Computed properties of La2GaAl2Pb (P-6m2)

La2GaAl2Pb was modelled from La2GaAl2Ge (P-6m2; itself a constructed crystal) by replacing Ge by Pb.

VASP relaxed the cell in r2SCAN, with PBE PAW potentials (Al, Ga_d, La, Pb_d), a 500 eV cutoff, Gaussian smearing of 0.1 eV. A copy was also relaxed with PBEsol (VASP) and the machine-learned potential PET-MAD-S 1.6.

Computing times, on virtual CPUs of a shared AMD EPYC server
Method | k-points | One run
r2SCAN (VASP) | 10×10×4 | 29 min on 2 CPUs
PBEsol (VASP) | 10×10×4 | 2.7 min on 1 CPU
LAK (VASP) | 10×10×4 | 7.3 min on 1 CPU
HSE06 (VASP) | 8×8×4 | 12 min on 16 CPUs
HSEsol (VASP) | 8×8×4 | 8.5 min on 16 CPUs
PET-MAD-S 1.6 | n/a | under 1 s on 1 CPU
One run is the wall time to compute the 6-atom cell from scratch, at fixed geometry with those k-points, plus any analysis of its bands, orbitals and charges, which differs between methods. HSE06 (VASP) takes its exact exchange from every second k-point along each axis. HSEsol (VASP) takes its exact exchange from every second k-point along each axis.

A machine-learned potential finds that this structure, once disturbed, distorts and gains at least 23 meV per atom. The density of states is a broadened average over interpolated bands, and can be 20% or more from the value at the Fermi level itself.

Property | Method and value
Formation energy (eV/atom) | r2SCAN gives −0.600, PBEsol gives −0.495, PET-MAD-S 1.6 gives −0.596
Volume per atom (Å³) | r2SCAN gives 26.22, PBEsol gives 25.29, PET-MAD-S 1.6 gives 25.88
Bulk modulus (GPa) | PET-MAD-S 1.6 gives 68
Density of states at E_F (states/eV per atom) | r2SCAN gives 0.40, PBEsol gives 0.45

It has no band gap in r2SCAN. It has none in HSE06 or HSEsol either. r2SCAN in the program GPAW has no result, as it didn't converge within the allowed steps. PBEsol in the program GPAW has no result, as it didn't converge within the allowed steps.

At 0 K, PET-MAD-S 1.6 finds a vibration that is very soft or unstable.

The crystal is hexagonal (P-6m2). Its primitive cell in extended XYZ format, in Å:
6
Lattice="4.4968 0 0 -2.2484 3.8943 0 0 0 8.9834" pbc="T T T"
Al 2.248 1.298 0
Al 2.248 1.298 4.492
Ga 0 2.596 0
Pb 0 2.596 4.492
La 0 0 2.157
La 0 0 6.827